Relaxed structures from a DFT study of these cases:
- a Ge dangling bond (backed by three Ge) with added F near the interface of nitrided GeO2 on Ge(001)
- a Ge dangling bond (backed by three Ge) near the interface of nitrided GeO2 on Ge(001)

They can include metastable forms and reference structures, such as a clean host or a free molecule. Learned potentials proposed many of the starting structures, and made any amorphous part.

A periodic cell (FGe125H3N8O56), relaxed in r2SCAN:
193
Lattice="11.3532 0 0 0 11.3532 0 0.4159 -0.037 28.0251" pbc="T T T"
O 5.511 0.052 0.154
O 5.659 5.473 0.179
O 0.141 6.197 0.204
Ge 6.946 6.564 0.788
Ge 4.515 10.052 0.766
Ge 1.191 0.951 0.857
Ge 10.652 10.604 0.943
Ge 9.56 3.578 1.047
Ge 4.463 4.409 0.981
Ge 1.511 7.073 1.013
Ge 7.71 1.933 1.193
Ge 5.886 8.465 2.063
Ge 0.166 2.743 2.213
Ge 8.623 5.536 2.237
Ge 0.17 8.692 2.229
Ge 2.952 11.274 2.237
Ge 8.801 0.074 2.315
Ge 5.805 2.856 2.353
Ge 2.948 5.675 2.383
Ge 10.07 7.109 3.535
Ge 7.317 9.879 3.546
Ge 4.379 1.363 3.649
Ge 1.541 4.179 3.674
Ge 4.438 7.158 3.651
Ge 10.15 1.439 3.813
Ge 7.21 4.272 3.797
Ge 1.607 9.917 3.772
Ge 0.124 5.672 5.016
Ge 8.68 8.485 5.041
Ge 5.862 11.29 5.005
Ge 2.973 2.782 5.097
Ge 5.814 5.736 5.132
Ge 3.033 8.503 5.135
Ge 0.195 -0.005 5.174
Ge 8.67 2.848 5.157
Ge 7.251 1.366 6.485
Ge 4.392 4.248 6.49
Ge 10.083 4.295 6.521
Ge 1.579 7.043 6.479
Ge 7.258 7.13 6.528
Ge 4.454 9.934 6.515
Ge 10.098 9.898 6.506
Ge 1.584 1.411 6.581
Ge 5.828 2.813 7.88
Ge 0.14 2.856 7.942
Ge 2.984 5.646 7.937
Ge 8.674 5.707 7.929
Ge 0.175 8.476 7.901
Ge 3.023 11.333 7.938
Ge 8.677 11.329 7.922
Ge 5.839 8.521 7.961
Ge 4.424 1.41 9.33
Ge 7.237 4.261 9.293
Ge 10.109 7.101 9.347
Ge 1.606 9.88 9.335
Ge 10.077 1.418 9.367
Ge 1.56 4.247 9.364
Ge 4.407 7.078 9.373
Ge 7.271 9.933 9.357
Ge 5.841 0.001 10.739
Ge 2.985 2.803 10.734
Ge 8.633 2.89 10.747
Ge 0.176 11.299 10.73
Ge 5.843 5.643 10.767
Ge 0.17 5.697 10.769
Ge 2.998 8.49 10.827
Ge 8.688 8.509 10.756
Ge 1.615 1.336 12.147
Ge 7.179 1.482 12.141
Ge 4.372 4.226 12.152
Ge 10.06 4.327 12.165
Ge 7.291 7.078 12.173
Ge 4.482 9.928 12.2
Ge 10.118 9.896 12.18
Ge 1.559 7.067 12.263
Ge 8.661 0.069 13.43
Ge 11.49 2.807 13.411
Ge 5.686 2.789 13.629
Ge 3.012 5.602 13.627
Ge 5.909 8.486 13.61
Ge 3.076 11.331 13.637
Ge 8.698 5.76 13.689
Ge 11.455 8.455 13.701
Ge 10.079 1.451 14.84
Ge 1.499 4.105 14.899
Ge 7.167 4.252 14.881
Ge 7.366 10.023 14.907
Ge 4.463 7.061 15.005
Ge 1.633 9.896 14.983
Ge 4.375 1.37 15.243
Ge 9.998 7.187 15.335
Ge 11.577 0.098 16.172
Ge 8.586 2.833 16.185
Ge 0.324 5.673 16.328
Ge 2.756 8.152 16.338
Ge 6.028 5.794 16.4
Ge 2.538 2.563 16.528
O 1.708 6.759 16.489
Ge 9.068 9.268 16.514
Ge 5.984 11.273 16.488
F 9.494 4.153 16.919
O 7.244 7.025 16.889
N 1.233 1.343 17.207
N 10.473 10.317 17.196
O 4.937 10.198 17.453
Ge 7.259 1.573 17.809
O 0.286 4.831 17.904
N 3.026 3.645 18.007
O 5.492 5.223 17.991
O 5.715 2.416 18.108
O 3.166 8.237 18.051
N 8.073 9.401 18.107
Ge 7.326 7.779 18.49
Ge 4.752 3.769 18.62
Ge 4.541 9.04 18.712
O 11.264 7.87 18.845
Ge 11.129 9.614 18.787
O 1.394 10.271 18.829
Ge 1.539 0.672 18.864
Ge 1.666 4.481 18.92
O 5.732 7.856 19.159
O 3.196 0.989 19.302
N 8.242 1.13 19.339
O 8.395 6.88 19.5
Ge 8.453 10.612 19.497
O 1.977 6.021 19.688
O 8.508 4.029 19.81
O 0.375 0.989 20.124
O 10.049 10.151 20.07
Ge 0.516 6.872 20.165
O 1.165 3.556 20.309
O 4.145 9.725 20.256
O 4.851 3.805 20.371
Ge 8.879 5.591 20.541
Ge 3.912 0.035 20.59
Ge 8.473 2.464 20.649
O 7.218 10.116 20.612
O 5.41 0.878 20.843
O 10.602 5.808 20.775
Ge 11.663 2.352 21.207
Ge 5.411 2.529 21.441
O 1.088 7.895 21.45
O 9.958 2.476 21.605
O 7.125 2.666 21.801
O 2.888 0.106 21.988
O 8.023 5.693 22.077
Ge 7.307 9.997 22.35
O 8.226 8.507 22.55
O 1.218 2.227 22.716
O 4.22 2.577 22.75
O 5.718 7.335 22.946
Ge 2.807 1.535 23
Ge 7.451 7.035 23.04
H 5.926 10.043 22.955
O 8.354 11.282 22.975
Ge 1.499 7.449 23.08
O 1.628 5.672 23.261
O 3.061 8.126 23.505
O 11.538 8.266 23.92
Ge 4.484 7.345 24.181
O 3.004 0.875 24.6
O 4.187 5.657 24.567
Ge 8.602 0.035 24.708
Ge 2.519 5.149 24.716
O 7.729 6.849 24.735
O 9.411 1.544 25.091
O 2.612 3.474 25.225
Ge 11.077 9.366 25.192
O 9.401 9.891 25.194
O 0.474 10.96 25.184
H 7.142 4.075 25.291
O 6.963 -0.017 25.401
N 8.104 4.189 25.586
O 10.347 5.865 25.675
O 4.915 8.205 25.654
Ge 2.052 0.02 25.796
O 1.799 6.273 25.839
Ge 8.602 5.887 25.879
O 5.051 1.957 26.168
O 2.618 9.767 26.155
Ge 8.906 2.74 26.298
Ge 3.431 2.57 26.548
Ge 11.614 6.641 26.565
O 11.338 8.382 26.63
Ge 6.362 0.934 26.754
Ge 3.893 8.849 26.942
N 2.255 1.248 27.134
O 10.23 3.38 27.279
N 7.776 1.839 27.404
O 8.334 6.804 27.358
H 10.473 10.327 27.592
O 3.688 3.74 27.832
O 3.13 7.537 27.836

A periodic cell (FGe125H3N8O56), relaxed in HSE06:
193
Lattice="11.3532 0 0 0 11.3532 0 0.4159 -0.037 28.0251" pbc="T T T"
O 5.531 0.036 0.161
O 5.655 5.481 0.217
O 0.139 6.224 0.225
Ge 6.949 6.565 0.801
Ge 4.532 10.049 0.776
Ge 1.196 0.946 0.861
Ge 4.471 4.409 1.008
Ge 1.508 7.085 1.035
Ge 10.657 10.6 0.964
Ge 9.558 3.569 1.068
Ge 7.705 1.932 1.206
Ge 5.892 8.46 2.079
Ge 0.17 2.733 2.223
Ge 8.629 5.535 2.247
Ge 2.96 11.271 2.24
Ge 8.799 0.072 2.323
Ge 0.171 8.695 2.259
Ge 5.809 2.86 2.377
Ge 2.948 5.678 2.394
Ge 10.069 7.109 3.548
Ge 7.319 9.877 3.555
Ge 4.377 1.362 3.658
Ge 1.539 4.178 3.68
Ge 4.441 7.158 3.662
Ge 10.15 1.436 3.818
Ge 7.217 4.276 3.809
Ge 1.616 9.923 3.785
Ge 0.123 5.671 5.022
Ge 5.863 11.289 5.009
Ge 2.972 2.784 5.102
Ge 5.815 5.737 5.14
Ge 3.039 8.504 5.144
Ge 8.68 8.485 5.051
Ge 0.197 -0.004 5.181
Ge 8.676 2.848 5.162
Ge 7.252 1.367 6.485
Ge 4.392 4.249 6.493
Ge 10.086 4.294 6.526
Ge 1.581 7.043 6.48
Ge 7.257 7.132 6.535
Ge 4.458 9.935 6.521
Ge 10.1 9.899 6.509
Ge 1.584 1.414 6.587
Ge 5.829 2.813 7.878
Ge 0.14 2.857 7.947
Ge 2.985 5.649 7.937
Ge 8.676 5.706 7.931
Ge 0.178 8.475 7.9
Ge 3.024 11.333 7.939
Ge 8.679 11.331 7.921
Ge 5.84 8.522 7.966
Ge 4.425 1.412 9.326
Ge 7.236 4.261 9.29
Ge 10.112 7.1 9.344
Ge 1.607 9.881 9.333
Ge 10.075 1.421 9.368
Ge 1.562 4.25 9.364
Ge 4.405 7.08 9.374
Ge 7.273 9.936 9.357
Ge 5.842 0.005 10.734
Ge 2.988 2.806 10.729
Ge 8.631 2.892 10.747
Ge 8.692 8.51 10.748
Ge 0.176 11.3 10.724
Ge 5.842 5.643 10.763
Ge 0.171 5.698 10.768
Ge 2.996 8.491 10.826
Ge 1.614 1.341 12.136
Ge 7.176 1.485 12.14
Ge 4.375 4.225 12.149
Ge 10.058 4.33 12.162
Ge 7.291 7.08 12.16
Ge 4.481 9.933 12.191
Ge 10.12 9.893 12.17
Ge 1.56 7.066 12.261
Ge 8.661 0.063 13.415
Ge 11.486 2.806 13.403
Ge 3.076 -0.011 13.62
Ge 5.687 2.792 13.631
Ge 3.014 5.6 13.621
Ge 5.912 8.491 13.593
Ge 8.693 5.764 13.679
Ge 11.453 8.457 13.692
Ge 10.079 1.438 14.825
Ge 1.496 4.106 14.889
Ge 7.173 4.254 14.881
Ge 7.36 10.027 14.897
Ge 4.475 7.061 14.983
Ge 1.637 9.904 14.958
Ge 4.364 1.375 15.238
Ge 9.986 7.194 15.317
Ge 11.575 0.086 16.16
Ge 8.585 2.811 16.169
Ge 0.325 5.692 16.299
Ge 2.768 8.166 16.299
Ge 6.029 5.799 16.392
O 1.685 6.804 16.399
Ge 2.52 2.56 16.524
Ge 9.058 9.265 16.503
Ge 5.97 11.27 16.474
F 9.524 4.077 16.94
O 7.248 7.011 16.898
N 1.235 1.325 17.19
N 10.476 10.293 17.169
O 4.951 10.182 17.442
Ge 7.24 1.571 17.789
O 0.298 4.878 17.876
N 2.999 3.625 18.013
O 5.43 5.227 17.952
O 3.167 8.236 18.01
O 5.712 2.443 18.054
N 8.081 9.394 18.104
Ge 7.327 7.779 18.488
Ge 4.732 3.767 18.598
Ge 4.531 9.03 18.691
Ge 1.542 0.656 18.842
Ge 11.119 9.611 18.766
O 1.38 10.264 18.795
Ge 1.645 4.484 18.908
O 11.254 7.876 18.868
O 5.731 7.865 19.137
O 3.19 0.963 19.294
N 8.219 1.135 19.316
O 8.363 6.871 19.512
Ge 8.447 10.621 19.479
O 1.958 6.013 19.688
O 8.516 4.036 19.827
O 10.05 10.184 20.033
O 0.407 0.979 20.115
Ge 0.512 6.875 20.175
O 4.136 9.719 20.228
O 1.07 3.575 20.271
O 4.856 3.786 20.343
Ge 3.909 0.021 20.581
Ge 8.465 2.461 20.629
Ge 8.872 5.597 20.55
O 7.244 10.131 20.622
O 5.394 0.877 20.822
O 10.586 5.836 20.784
Ge 11.653 2.338 21.186
Ge 5.405 2.521 21.422
O 1.099 7.877 21.463
O 9.949 2.427 21.575
O 7.115 2.653 21.772
O 2.904 0.093 21.987
O 8.018 5.702 22.081
Ge 7.326 9.998 22.355
O 8.225 8.504 22.555
O 1.232 2.226 22.674
O 4.21 2.565 22.72
Ge 2.806 1.523 22.984
Ge 7.457 7.036 23.05
O 5.728 7.334 22.974
H 5.941 10.042 22.951
O 8.358 11.274 23.004
Ge 1.507 7.449 23.092
O 1.629 5.681 23.3
O 3.068 8.113 23.517
O 11.559 8.282 23.928
Ge 4.489 7.344 24.196
O 2.979 0.896 24.592
O 4.184 5.663 24.576
Ge 8.605 0.035 24.731
Ge 2.524 5.153 24.743
O 7.759 6.844 24.733
O 9.4 1.542 25.121
Ge 11.088 9.372 25.197
O 9.419 9.903 25.21
O 0.49 10.955 25.202
O 2.628 3.49 25.263
H 7.171 4.083 25.256
O 6.977 -0.019 25.429
N 8.111 4.195 25.608
O 10.35 5.879 25.711
O 4.907 8.192 25.673
Ge 2.06 0.035 25.8
Ge 8.609 5.891 25.893
O 1.801 6.255 25.873
O 5.035 1.921 26.184
O 2.667 9.804 26.153
Ge 8.9 2.744 26.318
Ge 3.435 2.569 26.571
Ge 11.623 6.65 26.586
O 11.358 8.387 26.625
Ge 6.365 0.932 26.771
Ge 3.9 8.856 26.954
N 2.252 1.255 27.142
O 10.213 3.38 27.304
N 7.762 1.857 27.421
O 8.313 6.802 27.364
H 10.481 10.292 27.617
O 3.717 3.712 27.863
O 3.102 7.582 27.858

A periodic cell (FGe125H4N8O56, charge -1), relaxed in r2SCAN:
194
Lattice="11.3532 0 0 0 11.3532 0 0.4159 -0.037 28.0251" pbc="T T T"
O 5.51 0.043 0.14
O 5.662 5.47 0.173
O 0.139 6.194 0.195
Ge 6.946 6.561 0.794
Ge 4.514 10.051 0.775
Ge 1.188 0.946 0.86
Ge 10.653 10.596 0.946
Ge 9.556 3.573 1.042
Ge 4.468 4.406 0.984
Ge 1.51 7.071 1.012
Ge 7.71 1.928 1.188
Ge 5.888 8.462 2.064
Ge 0.163 2.74 2.208
Ge 8.625 5.53 2.237
Ge 0.174 8.686 2.236
Ge 2.953 11.276 2.239
Ge 8.801 0.069 2.311
Ge 5.811 2.852 2.356
Ge 2.949 5.672 2.382
Ge 10.073 7.098 3.535
Ge 7.323 9.872 3.544
Ge 4.381 1.362 3.649
Ge 1.539 4.173 3.671
Ge 4.441 7.158 3.652
Ge 10.155 1.432 3.81
Ge 7.215 4.27 3.801
Ge 1.616 9.914 3.775
Ge 0.126 5.663 5.023
Ge 8.694 8.481 5.036
Ge 5.87 11.288 4.996
Ge 2.978 2.789 5.093
Ge 5.808 5.73 5.131
Ge 3.041 8.502 5.145
Ge 8.676 2.839 5.156
Ge 0.195 11.334 5.173
Ge 7.255 1.357 6.475
Ge 4.401 4.238 6.496
Ge 10.091 4.283 6.534
Ge 1.584 7.036 6.487
Ge 7.263 7.128 6.514
Ge 4.468 9.934 6.524
Ge 10.094 9.896 6.513
Ge 1.592 1.405 6.566
Ge 5.842 2.801 7.894
Ge 2.992 5.64 7.935
Ge 8.681 5.717 7.927
Ge 0.179 8.472 7.895
Ge 3.019 11.332 7.939
Ge 8.675 11.331 7.939
Ge 0.173 2.85 7.95
Ge 5.852 8.506 7.965
Ge 4.407 1.407 9.336
Ge 7.241 4.29 9.289
Ge 10.125 7.094 9.348
Ge 1.614 9.867 9.331
F 7.294 1.434 9.355
Ge 10.116 1.413 9.366
Ge 1.582 4.247 9.382
Ge 4.404 7.077 9.372
Ge 7.277 9.907 9.37
Ge 5.866 0.024 10.733
Ge 8.602 2.853 10.716
Ge 0.203 11.298 10.725
Ge 2.999 2.796 10.765
Ge 0.167 5.681 10.776
Ge 5.853 5.658 10.764
Ge 3.008 8.492 10.831
Ge 8.693 8.488 10.762
Ge 10.036 4.309 12.147
Ge 1.613 1.33 12.17
Ge 7.181 1.482 12.191
Ge 4.437 4.204 12.176
Ge 1.569 7.056 12.242
Ge 7.285 7.078 12.192
Ge 4.49 9.941 12.191
Ge 10.12 9.903 12.168
Ge 11.46 2.797 13.411
Ge 8.665 0.059 13.451
Ge 3.033 5.589 13.595
Ge 5.89 8.489 13.616
Ge 3.08 11.319 13.646
Ge 5.765 2.81 13.721
Ge 8.704 5.754 13.685
Ge 11.469 8.46 13.674
Ge 10.047 1.457 14.866
Ge 1.519 4.089 14.855
Ge 7.347 10.02 14.919
Ge 7.281 4.249 15.005
Ge 4.463 7.036 15.001
Ge 1.633 9.882 14.992
Ge 4.374 1.369 15.249
Ge 9.994 7.206 15.293
Ge 11.558 0.086 16.157
Ge 0.339 5.687 16.241
Ge 8.726 2.867 16.349
Ge 2.754 8.124 16.341
Ge 6.023 5.787 16.417
Ge 2.521 2.545 16.508
Ge 9.047 9.263 16.518
Ge 5.972 11.281 16.499
O 1.692 6.749 16.597
O 7.231 7.021 16.928
N 1.214 1.33 17.198
H 9.654 3.705 17.22
N 10.447 10.323 17.199
O 4.945 10.216 17.501
Ge 7.24 1.592 17.779
O 11.53 4.766 17.789
N 2.961 3.624 18.004
O 5.405 5.248 17.995
O 5.701 2.451 18.105
O 3.173 8.236 18.053
N 8.066 9.396 18.123
Ge 7.311 7.786 18.517
Ge 4.693 3.776 18.61
Ge 4.535 9.04 18.73
Ge 1.535 0.655 18.846
Ge 1.556 4.459 18.847
Ge 11.097 9.626 18.788
O 1.375 10.254 18.827
O 11.204 7.882 18.866
O 5.725 7.864 19.203
O 3.191 0.975 19.293
N 8.2 1.133 19.335
O 8.37 6.873 19.527
Ge 8.428 10.624 19.496
O 1.89 5.999 19.602
O 8.529 4.035 19.821
O 0.397 0.965 20.133
O 10.028 10.18 20.076
Ge 0.485 6.881 20.164
O 0.993 3.593 20.251
O 4.117 9.714 20.277
O 4.791 3.798 20.365
Ge 3.893 0.029 20.593
Ge 8.446 2.455 20.64
Ge 8.86 5.596 20.574
O 7.198 10.114 20.616
O 10.574 5.847 20.828
O 5.389 0.873 20.856
Ge 11.626 2.338 21.189
Ge 5.38 2.533 21.428
O 1.131 7.88 21.433
O 9.923 2.42 21.609
O 7.093 2.69 21.782
O 2.861 0.112 21.986
O 7.996 5.682 22.104
Ge 7.294 9.995 22.35
O 8.213 8.503 22.553
O 1.211 2.264 22.684
O 4.201 2.583 22.749
Ge 2.785 1.544 22.991
O 5.704 7.337 22.954
H 5.918 10.04 22.965
O 8.343 11.282 22.967
Ge 7.435 7.037 23.055
Ge 1.5 7.444 23.075
O 1.637 5.665 23.248
O 3.054 8.127 23.517
O 11.53 8.27 23.893
Ge 4.476 7.348 24.195
O 2.98 0.882 24.589
O 4.184 5.658 24.575
Ge 8.597 0.035 24.7
Ge 2.515 5.145 24.713
O 7.713 6.855 24.75
O 9.406 1.543 25.082
O 2.604 3.473 25.224
Ge 11.073 9.363 25.176
O 9.396 9.888 25.176
O 0.471 10.955 25.172
H 7.135 4.077 25.288
O 6.96 -0.02 25.393
N 8.101 4.189 25.57
O 10.339 5.87 25.664
O 4.915 8.21 25.661
Ge 2.045 0.021 25.794
O 1.783 6.277 25.817
Ge 8.595 5.886 25.884
O 2.624 9.771 26.14
O 5.04 1.943 26.151
Ge 8.898 2.739 26.293
Ge 3.426 2.567 26.548
Ge 11.607 6.639 26.562
O 11.334 8.38 26.613
Ge 6.356 0.931 26.748
Ge 3.889 8.854 26.951
N 2.248 1.248 27.13
O 10.223 3.381 27.267
N 7.768 1.841 27.395
O 8.339 6.799 27.363
H 10.487 10.314 27.59
O 3.695 3.739 27.822
O 3.11 7.531 27.811

A periodic cell (FGe125H4N8O56, charge -1), relaxed in r2SCAN:
194
Lattice="11.3532 0 0 0 11.3532 0 0.4159 -0.037 28.0251" pbc="T T T"
O 5.508 0.04 0.145
O 5.663 5.471 0.17
O 0.135 6.187 0.191
Ge 6.946 6.56 0.795
Ge 4.512 10.047 0.778
Ge 1.19 0.948 0.861
Ge 10.655 10.599 0.939
Ge 9.559 3.576 1.041
Ge 4.467 4.405 0.976
Ge 1.505 7.066 1.008
Ge 7.713 1.931 1.189
Ge 5.886 8.461 2.071
Ge 0.163 2.74 2.212
Ge 8.624 5.53 2.24
Ge 0.168 8.685 2.226
Ge 2.951 11.273 2.245
Ge 8.802 0.069 2.306
Ge 5.809 2.852 2.35
Ge 2.948 5.668 2.374
Ge 10.07 7.108 3.533
Ge 7.321 9.882 3.546
Ge 4.387 1.361 3.65
Ge 1.546 4.172 3.669
Ge 4.432 7.15 3.651
Ge 10.151 1.429 3.81
Ge 7.209 4.266 3.8
Ge 1.606 9.905 3.772
Ge 0.124 5.664 5.005
Ge 8.674 8.48 5.036
Ge 5.869 11.29 5.013
Ge 2.973 2.77 5.093
Ge 5.816 5.739 5.131
Ge 3.032 8.494 5.143
Ge 0.206 -0.007 5.174
Ge 8.678 2.845 5.155
Ge 7.258 1.366 6.497
Ge 4.391 4.243 6.478
Ge 10.095 4.29 6.511
Ge 1.575 7.031 6.487
Ge 7.265 7.125 6.531
Ge 4.459 9.928 6.521
Ge 10.1 9.892 6.492
Ge 1.585 1.413 6.588
Ge 5.812 2.809 7.883
Ge 2.998 5.638 7.941
Ge 8.683 5.694 7.934
Ge 0.173 8.48 7.902
Ge 3.027 11.329 7.932
Ge 8.682 11.306 7.924
Ge 0.143 2.861 7.967
Ge 5.846 8.517 7.96
Ge 4.428 1.393 9.337
Ge 7.209 4.263 9.288
Ge 10.108 7.113 9.348
Ge 1.619 9.873 9.331
Ge 10.084 1.381 9.364
Ge 1.601 4.238 9.383
F 10.074 4.216 9.389
Ge 4.408 7.083 9.373
Ge 7.266 9.93 9.368
Ge 8.672 2.927 10.712
Ge 0.18 11.277 10.725
Ge 5.854 0.01 10.76
Ge 3.024 2.8 10.762
Ge 5.833 5.641 10.764
Ge 11.508 5.675 10.759
Ge 3.002 8.489 10.831
Ge 8.695 8.515 10.763
Ge 1.604 1.337 12.145
Ge 7.207 1.507 12.135
Ge 4.429 4.209 12.196
Ge 10.056 4.338 12.206
Ge 1.56 7.051 12.242
Ge 7.288 7.073 12.173
Ge 4.481 9.932 12.197
Ge 10.122 9.897 12.192
Ge 8.656 0.07 13.433
Ge 11.467 2.792 13.429
Ge 3.028 5.602 13.605
Ge 5.903 8.486 13.61
Ge 3.071 11.333 13.634
Ge 5.772 2.797 13.698
Ge 8.688 5.766 13.711
Ge 11.478 8.455 13.689
Ge 10.04 1.452 14.867
Ge 1.523 4.095 14.865
Ge 7.353 10.028 14.913
Ge 7.268 4.242 15.007
Ge 4.467 7.043 15.002
Ge 1.637 9.889 14.992
Ge 4.376 1.372 15.24
Ge 9.993 7.212 15.306
Ge 11.558 0.089 16.158
Ge 0.338 5.69 16.249
Ge 8.725 2.87 16.348
Ge 2.756 8.13 16.343
Ge 6.018 5.785 16.42
Ge 2.523 2.548 16.51
Ge 9.051 9.268 16.517
Ge 5.971 11.28 16.493
O 1.693 6.754 16.592
O 7.235 7.012 16.928
N 1.214 1.335 17.199
H 9.651 3.71 17.22
N 10.452 10.324 17.2
O 4.945 10.212 17.493
Ge 7.24 1.592 17.777
O 11.531 4.77 17.799
N 2.962 3.622 18.01
O 5.399 5.253 17.999
O 5.703 2.455 18.103
O 3.173 8.236 18.056
N 8.067 9.397 18.12
Ge 7.315 7.785 18.514
Ge 4.694 3.776 18.614
Ge 4.538 9.04 18.728
Ge 1.537 0.657 18.846
Ge 11.1 9.627 18.789
O 1.378 10.257 18.828
Ge 1.559 4.459 18.853
O 11.208 7.882 18.866
O 5.728 7.865 19.199
O 3.193 0.976 19.292
N 8.201 1.133 19.333
O 8.372 6.875 19.529
Ge 8.429 10.624 19.495
O 1.894 6 19.605
O 8.53 4.035 19.821
O 0.399 0.967 20.133
O 10.03 10.18 20.076
Ge 0.488 6.881 20.164
O 0.998 3.595 20.26
O 4.123 9.716 20.275
O 4.794 3.798 20.368
Ge 3.895 0.03 20.592
Ge 8.447 2.455 20.639
Ge 8.863 5.596 20.574
O 7.2 10.114 20.617
O 10.576 5.848 20.828
O 5.391 0.874 20.855
Ge 11.628 2.337 21.192
Ge 5.383 2.532 21.431
O 1.133 7.881 21.433
O 9.925 2.419 21.609
O 7.096 2.688 21.783
O 2.863 0.112 21.985
O 7.998 5.682 22.104
Ge 7.294 9.993 22.351
O 8.213 8.502 22.554
O 1.211 2.259 22.688
O 4.203 2.58 22.751
Ge 2.787 1.542 22.993
O 5.704 7.337 22.954
H 5.917 10.038 22.963
O 8.341 11.28 22.971
Ge 7.435 7.036 23.056
Ge 1.502 7.442 23.075
O 1.639 5.663 23.245
O 3.054 8.126 23.519
O 11.531 8.266 23.892
Ge 4.477 7.346 24.196
O 2.982 0.877 24.589
O 4.185 5.655 24.575
Ge 8.596 0.032 24.704
Ge 2.517 5.141 24.709
O 7.711 6.853 24.751
O 9.405 1.54 25.083
O 2.607 3.467 25.216
Ge 11.074 9.359 25.176
O 9.397 9.884 25.176
O 0.472 10.952 25.171
H 7.13 4.074 25.295
O 6.96 -0.027 25.398
N 8.098 4.186 25.572
O 10.336 5.867 25.658
O 4.915 8.208 25.662
Ge 2.045 0.018 25.795
O 1.782 6.268 25.816
Ge 8.593 5.883 25.884
O 2.622 9.768 26.143
O 5.043 1.939 26.153
Ge 8.898 2.737 26.293
Ge 3.427 2.564 26.544
Ge 11.605 6.633 26.558
O 11.335 8.374 26.611
Ge 6.357 0.927 26.752
Ge 3.887 8.85 26.953
N 2.249 1.247 27.13
O 10.223 3.38 27.265
N 7.769 1.837 27.396
O 8.341 6.796 27.364
H 10.491 10.325 27.58
O 3.695 3.741 27.813
O 3.107 7.527 27.81
